Relaxed point defects in Y4Al2O9 (P21/c)

Each is one defect in a periodic cell, named by the atoms that it adds and removes. Nearby atoms may have rearranged, and its site needn't be the most stable one. Unless it was free, the lattice is the bulk crystal's, which may come from another functional.

O in place of one Al atom (Al15O73Y32, charge -5), loosely relaxed in r2SCAN:
120
Lattice="-3.8337 0 -10.5588 7.373 -10.4701 0.0005 -7.373 -10.4701 -0.0005" pbc="T T T"
O -4.472 -13.263 -10.341
O -4.479 -2.736 -10.299
O -1.313 -13.319 -10.179
O -8.698 -13.226 -10.12
Y -6.532 -11.797 -9.907
Y 0.874 -11.779 -9.93
Y -2.934 -11.729 -9.677
O -0.995 -10.569 -9.508
O -8.245 -10.48 -9.49
O -1.053 -7.709 -9.463
Y -2.913 -1.18 -9.498
O -4.808 -10.409 -9.39
O 2.575 -10.412 -9.362
Al -6.76 -7.049 -9.362
O -8.387 -7.677 -9.264
Al 0.587 -7.095 -9.347
Al -2.666 -7.091 -9.227
Al -2.662 -17.562 -9.129
O -2.849 -15.852 -8.946
O -6.66 -5.371 -8.914
O -2.791 -5.388 -8.874
O -6.663 -15.895 -8.791
Y -4.694 -4.208 -8.492
Y -4.722 -14.699 -8.443
Y -1.104 -14.542 -8.261
Y -1.135 -3.996 -8.194
O -6.401 -13.165 -8.073
O 1.006 -13.19 -8.095
O 1.05 -8.049 -7.951
O -6.161 -7.912 -7.971
O -3.178 -13.22 -7.899
O -3.25 -2.767 -7.769
O -3.033 -18.443 -7.669
O -3.02 -7.961 -7.725
Y -8.332 -9.286 -7.569
Y -0.931 -9.281 -7.647
O -2.582 -0.237 -7.428
Y -4.714 -9.436 -7.326
O -2.796 -10.66 -7.049
Y 2.683 -9.55 -7.013
O -6.574 -10.596 -6.89
O 0.618 -10.645 -6.863
Al -6.833 -12.281 -6.595
Al 0.638 -12.349 -6.586
O -1.032 -12.966 -6.509
Al -2.652 -12.309 -6.499
O -1.113 -2.364 -6.483
O -1.055 -15.775 -6.401
O -4.688 -15.527 -6.364
O -1.073 -5.254 -6.394
O -4.671 -5.191 -6.395
Al -2.885 -1.695 -6.343
Y 0.939 -6.524 -6.153
Y -6.529 -6.501 -6.142
Y -2.837 -6.552 -5.948
O -0.765 -18.539 -5.684
Y -2.992 -17.179 -5.71
O -0.768 -8.019 -5.708
O 3.161 -11.195 -5.562
O 2.511 -7.845 -5.604
O -4.995 -8 -5.482
O -6.27 -12.877 -5.06
O 1.042 -13.08 -5.047
O -3.119 -12.825 -4.907
O -2.898 -2.668 -4.737
Y -0.961 -14.393 -4.61
Y -0.978 -3.824 -4.617
Y 2.685 -14.47 -4.351
Y -4.767 -14.396 -4.318
Al -1.135 -19.117 -4.054
O 0.808 -15.838 -4.133
O -2.842 -15.522 -4.084
Al -1.163 -8.617 -4.116
O -2.803 -8.006 -4.103
O -2.773 -5.253 -4.129
O 0.792 -5.299 -4.132
O -8.505 -10.402 -3.9
Al -4.452 -8.555 -3.931
O -2.605 -18.242 -3.793
O -1.052 -10.301 -3.71
O -4.61 -10.245 -3.661
Y 0.919 -11.435 -3.311
Y -6.523 -11.384 -3.197
Y 4.317 -11.432 -3.245
Y -2.857 -11.601 -3.037
O 2.621 -10.215 -2.96
O -0.81 -12.939 -2.829
O -0.159 -18.596 -2.703
O -0.674 -7.749 -2.669
O -0.527 -2.586 -2.749
O 2.336 -13 -2.635
O -4.882 -12.747 -2.613
O -4.736 -7.683 -2.431
Y -2.74 -6.399 -2.268
Y -2.974 -16.81 -2.205
Y 0.857 -16.768 -2.05
O 2.562 -7.445 -1.953
Y 0.833 -6.227 -2.026
O 2.64 -4.811 -1.826
O -0.98 -15.525 -1.687
O 2.811 -15.506 -1.74
O -1.092 -5.056 -1.503
Al -1.157 -13.832 -1.352
O 4.582 -13.17 -1.289
Al -1.154 -3.328 -1.311
Al 2.961 -13.833 -1.233
Al -4.488 -13.694 -1.202
O -2.799 -13.227 -1.185
O -2.804 -10.389 -1.174
O 4.726 -10.404 -1.172
O 0.754 -10.611 -1.075
O -6.406 -10.522 -1.057
Y 2.723 -9.323 -0.995
Y -0.919 -9.179 -0.84
Y -0.853 -19.632 -0.743
Y -4.633 -9.104 -0.648
O -2.616 -7.673 -0.403
O 5.08 -7.495 -0.349
O 0.727 -18.14 -0.156
O 0.33 -7.565 -0.091

O in place of one Al atom (Al15O73Y32, charge +2, atomic moments summing to 0.9 μB), loosely relaxed in r2SCAN:
120
Lattice="-3.8337 0 -10.5588 7.373 -10.4701 0.0005 -7.373 -10.4701 -0.0005" pbc="T T T"
O -4.4 -13.256 -10.369
O -4.44 -2.805 -10.342
O -1.274 -13.281 -10.151
Y -6.278 -11.872 -9.93
Y 0.731 -11.803 -9.909
O -8.456 -12.289 -9.643
Y -2.878 -11.728 -9.65
Y -3.217 -1.214 -9.529
O -8.387 -10.796 -9.414
O -1.006 -10.517 -9.441
O -4.683 -10.368 -9.431
O 2.453 -10.336 -9.4
O -8.417 -7.989 -9.384
O -1.044 -7.73 -9.353
Al -6.823 -7.172 -9.369
Al 0.581 -7.072 -9.37
Al -2.658 -7.061 -9.251
Al -2.641 -17.685 -9.226
O -2.744 -5.335 -9.066
O -2.738 -15.974 -8.923
O -6.656 -15.869 -8.886
O -6.679 -5.499 -8.857
Y -4.638 -14.755 -8.551
Y -4.702 -4.292 -8.516
Y -1.062 -14.58 -8.284
Y -1.047 -4.03 -8.264
O -6.252 -13.252 -8.057
O 1.034 -13.212 -8.118
O 1.108 -7.961 -7.952
O -3.15 -13.258 -7.885
O -6.298 -8.034 -7.936
O -3.177 -2.833 -7.87
O -3.1 -7.899 -7.759
O -3.052 -18.498 -7.716
Y -0.984 -9.304 -7.566
Y -8.328 -9.366 -7.48
Y -4.713 -9.454 -7.348
Y 2.579 -9.437 -7.269
O 4.531 -10.726 -7.092
O -2.774 -10.668 -7.003
O -6.585 -10.662 -6.929
O 0.724 -10.647 -6.886
Al -6.697 -12.36 -6.605
Al 0.622 -12.358 -6.625
O -4.634 -15.679 -6.455
O -1.011 -12.988 -6.485
Al -2.643 -12.334 -6.474
O -1.078 -5.266 -6.472
O -0.981 -2.474 -6.491
Al -2.643 -1.892 -6.49
O -1.031 -15.809 -6.412
O -4.645 -5.217 -6.425
Y -6.484 -6.532 -6.168
Y 0.847 -6.492 -6.196
Y -2.846 -17.052 -5.979
Y -2.867 -6.585 -5.918
O -0.765 -18.563 -5.697
O -0.807 -8.022 -5.698
O -5.009 -8.099 -5.464
O 2.343 -7.991 -5.469
O 1.175 -12.934 -5.077
O -6.178 -12.871 -5.008
O -3.099 -12.856 -4.858
O -3.053 -2.413 -4.876
Y -0.911 -14.39 -4.627
Y -0.968 -3.898 -4.615
Y -4.675 -14.491 -4.547
Y 2.673 -14.448 -4.399
O -2.762 -15.637 -4.167
O 0.808 -5.284 -4.198
O -2.765 -5.168 -4.151
Al -1.18 -19.089 -4.087
O -2.811 -18.453 -4.094
O 0.838 -15.786 -4.147
Al -1.194 -8.636 -4.101
O -2.833 -8.013 -4.041
Al -4.463 -8.632 -3.905
Al 2.906 -8.521 -3.913
O -8.404 -10.286 -3.602
O -1.037 -10.3 -3.602
O 2.763 -10.215 -3.575
O -4.615 -10.302 -3.39
Y -6.558 -11.453 -3.185
Y 0.916 -11.469 -3.229
Y -2.767 -11.639 -2.954
Y 4.48 -11.614 -2.999
O -0.74 -12.986 -2.835
O -0.76 -2.497 -2.823
O -0.68 -18.171 -2.68
O -0.647 -7.733 -2.705
O 2.447 -12.94 -2.619
O -5.02 -13.192 -2.535
O -4.858 -7.732 -2.438
O 2.583 -7.57 -2.446
Y -2.634 -16.89 -2.324
Y -2.787 -6.387 -2.268
Y 0.76 -6.247 -2.097
Y 0.878 -16.702 -2.029
O -4.642 -15.311 -1.909
O 2.808 -15.509 -1.699
O -1.006 -15.536 -1.61
O -1.046 -5.049 -1.648
O -4.823 -14.015 -1.435
Al -1.177 -13.838 -1.352
Al -1.162 -3.352 -1.34
Al 2.953 -13.844 -1.205
O 4.585 -13.194 -1.217
O -2.774 -13.123 -1.204
O -6.501 -10.588 -1.062
O 0.961 -10.523 -1.132
O -2.771 -10.377 -1.086
O 4.526 -10.381 -1.146
Y -0.941 -19.652 -0.864
Y -0.866 -9.173 -0.877
Y -4.673 -9.254 -0.807
Y 2.712 -9.11 -0.694
O -2.52 -7.64 -0.422
O 4.833 -7.618 -0.419
O 0.611 -18.182 -0.226
O 0.638 -7.644 -0.248

O in place of one Al atom (Al15O73Y32, charge -2, atomic moments summing to 0.9 μB), loosely relaxed in r2SCAN:
120
Lattice="-3.8337 0 -10.5588 7.373 -10.4701 0.0005 -7.373 -10.4701 -0.0005" pbc="T T T"
O -4.311 -13.344 -10.373
O -4.432 -2.796 -10.365
O -1.262 -13.254 -10.163
Y -6.738 -11.875 -9.975
Y 0.808 -11.771 -9.903
O -8.583 -13.08 -9.8
Y -2.96 -11.743 -9.694
Y -2.893 -1.298 -9.713
O -1.016 -10.521 -9.422
O -8.447 -10.405 -9.422
O -4.766 -10.395 -9.434
O 2.579 -10.378 -9.44
Al -6.774 -7.06 -9.352
Al 0.612 -7.114 -9.353
O -8.415 -7.656 -9.329
O -1.048 -7.694 -9.337
Al -2.683 -17.554 -9.221
Al -2.696 -7.103 -9.208
O -2.79 -15.852 -8.967
O -2.839 -5.408 -8.868
O -6.559 -15.939 -8.812
O -6.619 -5.405 -8.825
Y -4.649 -14.679 -8.519
Y -4.687 -4.182 -8.497
Y -0.99 -4.133 -8.391
Y -1.075 -14.52 -8.292
O -6.261 -13.198 -8.105
O 0.962 -13.2 -8.148
O -6.256 -7.979 -7.954
O -3.119 -13.206 -7.891
O 1.098 -8.027 -7.942
O -3.435 -2.562 -7.811
O -3.095 -18.412 -7.744
O -3.073 -7.978 -7.723
Y -8.354 -9.283 -7.544
Y -0.972 -9.306 -7.544
Y -4.756 -9.479 -7.349
Y 2.652 -9.475 -7.335
O -6.644 -10.639 -6.885
O -2.788 -10.639 -6.943
O 0.766 -10.644 -6.924
O 4.634 -10.564 -6.815
Al -6.779 -12.354 -6.665
Al 0.649 -12.344 -6.641
O -1.052 -2.514 -6.615
O -0.986 -12.945 -6.476
Al -2.622 -12.31 -6.472
Al -2.658 -1.804 -6.465
O -1.057 -15.766 -6.434
O -4.625 -15.649 -6.411
O -1.051 -5.32 -6.431
O -4.648 -5.157 -6.394
Y -6.496 -6.478 -6.185
Y 0.887 -6.486 -6.182
Y -2.874 -6.546 -5.957
Y -2.877 -17.031 -5.924
O -0.775 -18.481 -5.661
O -0.745 -8.062 -5.668
O -5.003 -7.994 -5.501
O 2.41 -8 -5.497
O -6.293 -12.963 -5.107
O 1.229 -12.898 -5.105
O -3.04 -12.91 -4.894
O -2.996 -2.422 -4.856
Y -0.942 -3.879 -4.675
Y -0.971 -14.364 -4.621
Y -4.699 -14.404 -4.353
Y 2.688 -14.418 -4.392
O 0.833 -15.75 -4.157
O -2.743 -15.647 -4.154
O 0.795 -5.309 -4.179
O -2.767 -5.157 -4.151
Al -1.183 -19.06 -4.064
Al -1.192 -8.619 -4.07
O -2.825 -7.97 -4.084
O -2.822 -18.433 -4.018
Al -4.465 -8.578 -3.952
Al 2.916 -8.584 -3.938
O -4.622 -10.272 -3.686
O 2.789 -10.29 -3.686
O -1.021 -10.269 -3.54
O -8.413 -10.246 -3.536
Y -6.44 -11.491 -3.226
Y 0.906 -11.47 -3.241
Y 4.522 -11.607 -3.014
O -0.681 -13.011 -2.864
Y -2.93 -11.706 -2.92
O -4.878 -12.894 -2.781
O -0.75 -2.506 -2.844
O -0.658 -18.144 -2.665
O -0.701 -7.696 -2.66
O 2.456 -12.927 -2.619
O -4.857 -7.692 -2.477
O 2.472 -7.739 -2.463
Y -2.758 -6.392 -2.285
Y -2.705 -16.83 -2.243
O -4.622 -15.384 -2.113
Y 0.858 -16.664 -2.048
Y 0.799 -6.236 -2.038
O 2.818 -15.487 -1.703
O -1.031 -15.512 -1.635
O -1.048 -5.058 -1.608
Al -1.143 -3.351 -1.356
Al -1.172 -13.792 -1.347
Al 2.965 -13.82 -1.206
O 4.603 -13.182 -1.227
O -2.717 -13.049 -1.211
O -6.431 -10.51 -1.152
O -2.895 -10.298 -1.152
O 0.949 -10.521 -1.139
O 4.519 -10.374 -1.145
Y -0.891 -19.68 -0.904
Y -0.941 -9.225 -0.877
O 2.814 -5.519 -0.856
Y -4.674 -9.084 -0.65
Y 2.698 -9.112 -0.655
O 4.858 -7.677 -0.393
O -2.535 -7.608 -0.397
O 0.615 -18.14 -0.213
O 0.583 -7.7 -0.185

O in place of one Al atom (Al15O73Y32, charge -4, atomic moments summing to 0.9 μB), loosely relaxed in r2SCAN:
120
Lattice="-3.8337 0 -10.5588 7.373 -10.4701 0.0005 -7.373 -10.4701 -0.0005" pbc="T T T"
O -4.466 -13.256 -10.345
O -4.486 -2.723 -10.308
O -1.313 -13.312 -10.123
O -8.698 -13.227 -10.116
Y -6.536 -11.798 -9.901
Y 0.871 -11.761 -9.876
Y -2.931 -11.726 -9.657
O -0.996 -10.551 -9.53
O -8.27 -10.484 -9.464
O -1.081 -7.703 -9.486
Y -2.915 -1.19 -9.529
O -4.807 -10.408 -9.386
O 2.605 -10.375 -9.368
Al -6.751 -7.053 -9.36
Al 0.55 -7.066 -9.392
O -8.382 -7.671 -9.273
Al -2.689 -7.083 -9.233
Al -2.648 -17.541 -9.146
O -6.682 -15.863 -8.858
O -2.848 -15.84 -8.935
O -6.646 -5.387 -8.878
O -2.797 -5.382 -8.878
Y -4.694 -4.212 -8.493
Y -4.72 -14.691 -8.446
Y -1.102 -14.547 -8.242
Y -1.117 -4.025 -8.217
O -6.388 -13.162 -8.069
O 0.997 -13.205 -8.087
O 1.021 -7.994 -7.981
O -6.19 -7.941 -7.961
O -3.167 -13.221 -7.88
O -3.224 -2.778 -7.794
O -3.028 -18.435 -7.696
Y -0.961 -9.261 -7.672
O -3.035 -7.957 -7.73
Y -8.298 -9.256 -7.563
O -2.564 -0.25 -7.383
Y -4.714 -9.444 -7.319
Y 2.626 -9.418 -7.177
O -2.784 -10.662 -7.05
O 0.649 -10.632 -6.982
O -6.577 -10.604 -6.877
Al -6.811 -12.294 -6.583
Al 0.62 -12.319 -6.61
O -1.02 -12.963 -6.457
Al -2.648 -12.309 -6.48
O -1.079 -2.416 -6.464
O -1.067 -15.777 -6.386
O -4.712 -15.522 -6.367
O -1.09 -5.263 -6.387
O -4.678 -5.185 -6.404
Al -2.783 -1.782 -6.377
Y -6.532 -6.49 -6.143
Y 0.911 -6.51 -6.132
Y -2.862 -6.557 -5.94
O 3.371 -11.044 -5.776
O -0.764 -18.531 -5.684
Y -3 -17.18 -5.722
O -0.767 -8.046 -5.713
O 2.494 -7.836 -5.655
O -4.99 -7.988 -5.485
O 1.178 -12.91 -5.071
O -6.266 -12.873 -5.036
O -3.123 -12.834 -4.893
O -2.955 -2.62 -4.758
Y -1.003 -14.412 -4.591
Y -0.998 -3.86 -4.593
Y 2.657 -14.451 -4.375
Y -4.775 -14.397 -4.324
Al -1.144 -19.099 -4.054
O 0.808 -15.798 -4.14
O -2.851 -15.526 -4.09
Al -1.162 -8.632 -4.114
O -2.8 -8.005 -4.105
O 0.768 -5.279 -4.123
O -2.806 -5.229 -4.119
O -8.47 -10.378 -3.867
Al -4.449 -8.561 -3.936
O -2.628 -18.245 -3.816
O -4.6 -10.257 -3.684
O -1.046 -10.313 -3.678
Y 0.907 -11.488 -3.204
Y -6.502 -11.382 -3.206
Y 4.517 -11.529 -3.099
Y -2.861 -11.605 -3.022
O 2.731 -10.392 -2.99
O -0.836 -12.963 -2.836
O -0.668 -2.496 -2.764
O -0.184 -18.547 -2.705
O -0.675 -7.753 -2.673
O 2.206 -13.166 -2.559
O -4.911 -12.778 -2.598
O -4.745 -7.7 -2.438
Y -2.747 -6.406 -2.259
Y -2.985 -16.828 -2.214
Y 0.867 -16.749 -2.041
O 2.54 -7.493 -2.007
Y 0.83 -6.241 -2.012
O 2.648 -4.843 -1.797
O -0.995 -15.536 -1.687
O 2.843 -15.598 -1.568
O -1.089 -5.025 -1.557
Al -1.166 -13.846 -1.345
O 4.535 -13.175 -1.258
Al -1.186 -3.312 -1.309
Al 2.932 -13.898 -1.161
Al -4.485 -13.717 -1.19
O -2.804 -13.225 -1.182
O -2.811 -10.388 -1.159
O 0.784 -10.589 -1.069
O -6.393 -10.518 -1.062
O 4.771 -10.42 -1.131
Y 2.761 -9.35 -1.042
Y -0.829 -19.613 -0.767
Y -0.917 -9.174 -0.84
Y -4.625 -9.094 -0.641
O -2.608 -7.679 -0.399
O 5.047 -7.523 -0.374
O 0.721 -18.121 -0.161
O 0.285 -7.525 -0.091

Y in place of one O atom (Al16O71Y33, charge +1), loosely relaxed in r2SCAN:
120
Lattice="-3.8337 0 -10.5588 7.373 -10.4701 0.0005 -7.373 -10.4701 -0.0005" pbc="T T T"
O -4.347 -2.853 -10.416
O -4.452 -13.2 -10.32
O -1.307 -13.244 -10.154
O -8.66 -13.331 -10.132
Y -6.542 -11.816 -9.897
Y 0.805 -11.802 -9.925
Y -2.882 -1.295 -9.711
O 2.608 -10.488 -9.626
Y -2.959 -11.715 -9.504
O -8.328 -10.537 -9.468
O -0.987 -10.55 -9.413
O -1.036 -7.716 -9.37
Al -6.797 -7.089 -9.353
Al 0.607 -7.051 -9.363
Al -2.667 -17.551 -9.278
O -4.835 -10.396 -9.339
O -8.421 -7.732 -9.32
Al -2.677 -7.127 -9.184
O -6.668 -15.812 -9.061
O -2.837 -15.857 -9.011
O -6.654 -5.445 -8.817
O -2.809 -5.48 -8.69
Y -4.678 -4.236 -8.604
Y -4.721 -14.748 -8.475
Y -1.11 -14.575 -8.333
Y -1.046 -4.117 -8.256
O 1.016 -13.282 -8.192
O -6.346 -13.202 -8.083
O -6.249 -7.999 -7.956
O 1.113 -7.896 -7.91
O -3.175 -2.789 -7.917
O -3.064 -18.355 -7.752
O -3.168 -13.315 -7.831
Y 2.751 -9.371 -7.727
Y -1.032 -9.278 -7.652
O -3.027 -8.033 -7.699
Y -8.328 -9.315 -7.584
Y -4.771 -9.475 -7.261
O 0.793 -10.713 -7.184
O -2.763 -0.212 -7.245
O -2.793 -10.737 -7.08
O -6.652 -10.643 -6.815
Al 0.64 -12.41 -6.75
Al -6.763 -12.361 -6.599
Al -2.651 -1.823 -6.561
O -0.979 -12.984 -6.498
Al -2.634 -12.369 -6.465
O -4.739 -5.078 -6.451
O -1.03 -2.532 -6.485
O -4.683 -15.766 -6.353
O -1.09 -15.752 -6.424
O -1.002 -5.445 -6.361
Y -6.54 -6.452 -6.21
Y -3.011 -6.418 -6.052
Y -2.827 -17.027 -5.922
Y 0.924 -6.647 -5.922
O -0.824 -18.487 -5.702
O -0.488 -8.492 -5.594
O -5.017 -7.917 -5.513
O -6.194 -12.94 -5.064
O 1.244 -12.493 -5.102
Y 1.127 -10.076 -5.096
O -3.026 -12.904 -4.854
O -3.135 -2.238 -4.938
Y -1.03 -14.373 -4.603
Y -0.948 -3.921 -4.597
Y 2.643 -14.284 -4.528
Y -4.706 -14.453 -4.308
O 0.825 -15.632 -4.176
O -2.771 -7.918 -4.242
O -2.886 -5.066 -4.195
Al -1.257 -19.025 -4.095
O -2.906 -18.398 -4.054
O -2.745 -15.622 -4.11
O 0.784 -5.211 -4.12
Al -1.196 -8.615 -3.985
Al -4.407 -8.542 -4.007
O -4.523 -10.26 -3.793
Al 2.758 -8.356 -3.816
O -0.891 -10.292 -3.544
O -8.438 -10.196 -3.516
O 2.605 -10.175 -3.409
Y -6.439 -11.418 -3.299
Y -2.869 -11.62 -2.99
Y 4.518 -11.587 -3.02
O -0.782 -2.416 -2.882
O -0.801 -13.044 -2.78
O -0.676 -18.104 -2.725
Y 0.86 -11.662 -2.709
O 2.471 -13.072 -2.595
O -4.917 -12.845 -2.6
O -0.817 -7.697 -2.56
O -4.795 -7.717 -2.511
Y -2.765 -6.351 -2.296
Y -2.726 -16.841 -2.198
O 2.699 -7.624 -2.177
Y 0.89 -16.681 -2.073
Y 0.867 -6.296 -2.127
O -1.013 -5.015 -1.779
O 2.761 -4.952 -1.85
O -0.978 -15.556 -1.524
O 2.836 -15.6 -1.492
Al -1.119 -3.33 -1.408
Al -1.185 -13.872 -1.262
Al -4.447 -13.816 -1.208
O -2.8 -13.215 -1.199
O 4.613 -13.211 -1.208
O -6.356 -10.517 -1.203
O -2.799 -10.38 -1.159
O 4.537 -10.413 -1.157
Al 3.002 -13.911 -1.145
Y -0.867 -19.7 -1.02
O 0.905 -10.494 -0.909
Y -0.94 -9.133 -0.753
Y 2.776 -9.171 -0.657
Y -4.637 -9.104 -0.676
O -2.587 -7.621 -0.404
O 0.67 -18.199 -0.262
O 4.939 -7.697 -0.349
O 0.53 -7.582 -0.161

Y in place of one O atom (Al16O71Y33, charge +3), loosely relaxed in r2SCAN:
120
Lattice="-3.8337 0 -10.5588 7.373 -10.4701 0.0005 -7.373 -10.4701 -0.0005" pbc="T T T"
O -4.361 -2.856 -10.432
O -4.421 -13.184 -10.337
O -1.288 -13.211 -10.157
O -8.674 -13.369 -10.143
Y 0.783 -11.793 -9.964
Y -6.531 -11.799 -9.889
Y -2.872 -1.327 -9.794
O 2.632 -10.453 -9.624
Y -2.946 -11.693 -9.475
O -8.35 -10.556 -9.459
O -0.967 -10.512 -9.402
Al -2.676 -17.561 -9.277
O -4.825 -10.389 -9.321
O -8.426 -7.74 -9.318
O -1.029 -7.692 -9.322
Al -6.805 -7.078 -9.342
Al 0.632 -7.093 -9.33
Al -2.67 -7.094 -9.151
O -2.823 -15.869 -8.966
O -6.631 -15.904 -8.813
O -6.649 -5.434 -8.798
O -2.817 -5.446 -8.681
Y -4.678 -4.209 -8.592
Y -4.696 -14.718 -8.487
Y -1.1 -14.562 -8.34
O 1.025 -13.236 -8.208
Y -1.056 -4.088 -8.244
O -6.357 -13.199 -8.102
O -6.241 -8.004 -7.962
O 1.134 -8 -7.895
O -3.178 -2.718 -7.932
O -3.109 -18.38 -7.766
O -3.164 -13.293 -7.833
Y 2.78 -9.473 -7.74
O -3.033 -8.019 -7.683
Y -8.313 -9.327 -7.572
Y -1.066 -9.258 -7.643
Y -4.775 -9.474 -7.232
O -2.777 -10.719 -7.059
O 0.831 -10.694 -7.13
O 4.599 -10.627 -7.05
O -6.646 -10.658 -6.8
Al 0.649 -12.419 -6.743
Al -6.76 -12.38 -6.597
O -0.976 -12.965 -6.512
Al -2.632 -12.36 -6.457
O -1.028 -2.547 -6.466
Al -2.639 -1.824 -6.53
O -4.654 -15.731 -6.374
O -1.066 -15.718 -6.426
O -1.044 -5.414 -6.354
O -4.743 -5.042 -6.444
Y -6.534 -6.437 -6.225
Y 0.873 -6.502 -6.136
Y -2.785 -16.983 -5.986
Y -3.046 -6.409 -6.032
O -0.787 -18.466 -5.73
O -0.458 -8.407 -5.564
O -5.006 -7.897 -5.507
O -6.194 -12.985 -5.067
O 1.196 -12.499 -5.071
Y 0.912 -10.123 -5.072
O -3.137 -2.272 -4.92
O -3.018 -12.913 -4.849
Y -1.021 -14.357 -4.603
Y -0.939 -3.96 -4.568
Y 2.635 -14.29 -4.507
Y -4.7 -14.477 -4.332
O -2.882 -18.46 -4.168
O 0.816 -15.629 -4.162
O -2.789 -7.918 -4.198
O 0.824 -5.338 -4.16
O -2.896 -5.077 -4.179
Al -1.215 -19.032 -4.133
O -2.74 -15.645 -4.134
Al -1.23 -8.61 -3.983
Al -4.431 -8.543 -3.995
Al 2.85 -8.491 -3.908
O -4.526 -10.265 -3.798
O -0.83 -10.322 -3.653
O -8.416 -10.198 -3.533
O 2.534 -10.241 -3.515
Y -6.434 -11.43 -3.326
Y -2.899 -11.643 -2.98
Y 4.556 -11.609 -3.032
O -0.781 -2.413 -2.892
O -0.808 -13.033 -2.765
O -0.713 -18.094 -2.739
O 2.465 -13.083 -2.579
O -4.913 -12.871 -2.606
Y 0.875 -11.699 -2.606
O -0.719 -7.75 -2.577
O -4.821 -7.72 -2.498
O 2.605 -7.677 -2.358
Y -2.79 -6.353 -2.29
Y -2.735 -16.852 -2.245
Y 0.872 -16.676 -2.075
Y 0.853 -6.244 -2.061
O -1.016 -5.003 -1.838
O 2.779 -4.988 -1.824
O -1.02 -15.564 -1.513
O 2.833 -15.608 -1.474
Al -1.125 -3.328 -1.423
Al -1.196 -13.874 -1.258
Al -4.438 -13.836 -1.212
O -2.805 -13.207 -1.178
O 4.613 -13.204 -1.226
O -6.362 -10.519 -1.222
O -2.764 -10.356 -1.172
O 4.505 -10.383 -1.188
Y -0.868 -19.686 -1.054
Al 3.009 -13.92 -1.134
O 0.922 -10.458 -0.883
Y -4.641 -9.105 -0.675
Y -0.927 -9.098 -0.684
Y 2.77 -9.092 -0.629
O 4.873 -7.686 -0.366
O -2.569 -7.591 -0.398
O 0.641 -18.193 -0.26
O 0.591 -7.557 -0.153

Y in place of one O atom (Al16O71Y33, charge +5), loosely relaxed in r2SCAN:
120
Lattice="-3.8337 0 -10.5588 7.373 -10.4701 0.0005 -7.373 -10.4701 -0.0005" pbc="T T T"
O -4.318 -2.985 -10.394
O -4.479 -13.192 -10.328
O -8.613 -13.275 -10.15
O -1.322 -13.265 -10.118
Y -6.595 -11.857 -9.915
Y 0.774 -11.825 -9.863
Y -2.942 -1.349 -9.826
Y -2.931 -11.742 -9.627
O 2.585 -10.465 -9.53
O -8.374 -7.707 -9.462
O -8.448 -10.565 -9.425
O -0.981 -10.55 -9.447
O -4.807 -10.378 -9.435
Al -6.724 -7.08 -9.382
Al -2.662 -17.6 -9.282
O -1.085 -7.758 -9.272
Al 0.544 -7.058 -9.341
Al -2.732 -7.137 -9.19
O -6.676 -15.84 -8.964
O -6.594 -5.44 -8.787
O -2.808 -15.969 -8.68
O -2.776 -5.469 -8.68
Y -4.727 -14.682 -8.542
Y -4.664 -4.213 -8.495
Y -1.056 -14.515 -8.275
Y -1.024 -4.053 -8.287
O -6.373 -13.179 -8.083
O 1.044 -13.192 -8.094
O -3.166 -13.267 -7.884
O -6.326 -7.993 -7.882
O 1.144 -7.898 -7.914
O -3.202 -2.651 -7.922
O -3.05 -18.542 -7.841
Y -8.313 -9.265 -7.69
O -3.24 -7.978 -7.698
Y 2.565 -9.462 -7.612
Y -1.043 -9.359 -7.573
Y -4.787 -9.573 -7.416
O -2.842 -10.7 -7.043
O -6.684 -10.626 -6.869
O 0.76 -10.607 -6.943
O 4.561 -10.576 -6.794
Al -6.796 -12.341 -6.594
Al 0.629 -12.312 -6.614
O -1.004 -12.942 -6.511
Al -2.655 -12.352 -6.484
Al -2.663 -1.854 -6.488
O -0.979 -15.736 -6.416
O -4.733 -15.601 -6.439
O -0.892 -5.253 -6.375
O -4.65 -5.197 -6.37
O -1.054 -2.511 -6.44
Y -2.896 -16.835 -6.252
Y -6.491 -6.361 -6.221
Y 0.904 -6.509 -6.104
Y -2.702 -6.397 -6.079
O -0.885 -7.997 -5.841
O -1.318 -18.573 -5.603
O 2.779 -8.044 -5.349
O -6.23 -12.935 -5.052
O 1.14 -12.86 -5.042
O -3.034 -12.908 -4.864
Y 4.489 -9.596 -4.905
O -3.19 -2.121 -4.852
O -5.968 -8.201 -4.809
Y -0.962 -14.349 -4.607
Y -0.82 -3.921 -4.542
Y -4.659 -14.436 -4.412
Y 2.647 -14.369 -4.434
Al -0.28 -19.004 -4.223
O -2.773 -15.762 -4.203
O 0.832 -15.705 -4.17
Al -1.157 -8.653 -4.246
O -2.773 -5.058 -4.182
O -2.835 -7.923 -4.093
O 0.912 -5.292 -4.131
O -8.346 -10.152 -3.799
Al -4.511 -8.564 -3.806
Al 2.058 -8.486 -3.767
O -4.552 -10.268 -3.552
O -1.129 -10.257 -3.568
O 2.709 -10.138 -3.631
O 0.35 -8.058 -3.417
Y -6.43 -11.504 -3.252
Y 0.866 -11.48 -3.183
Y -2.85 -11.617 -2.997
O -0.801 -18.135 -2.786
O -0.73 -12.957 -2.817
Y 4.498 -11.876 -2.787
O -0.818 -2.452 -2.777
O -4.977 -12.973 -2.603
O 2.475 -12.92 -2.552
O 2.829 -7.651 -2.45
O -4.784 -7.664 -2.335
Y -2.935 -6.248 -2.253
Y -2.717 -16.753 -2.178
Y 0.821 -16.687 -2.085
Y 0.977 -6.204 -2.054
O -0.974 -5.129 -1.868
O -0.973 -15.49 -1.571
O 2.708 -15.505 -1.646
O 2.814 -5.042 -1.644
Al -1.116 -3.473 -1.355
Al -1.133 -13.788 -1.325
O -2.782 -13.21 -1.258
Al -4.412 -13.841 -1.199
O -6.461 -10.509 -1.193
O 4.554 -10.447 -1.163
Al 2.894 -13.865 -1.135
O 4.597 -13.389 -1.111
O 0.954 -10.509 -1.107
O -2.817 -10.393 -1.091
Y -0.934 -19.648 -0.945
Y -0.891 -9.265 -0.813
Y -4.668 -9.193 -0.698
Y 2.78 -9.119 -0.646
O 4.813 -7.688 -0.36
O -2.369 -7.551 -0.447
O 0.561 -18.119 -0.26
O 0.633 -7.636 -0.263
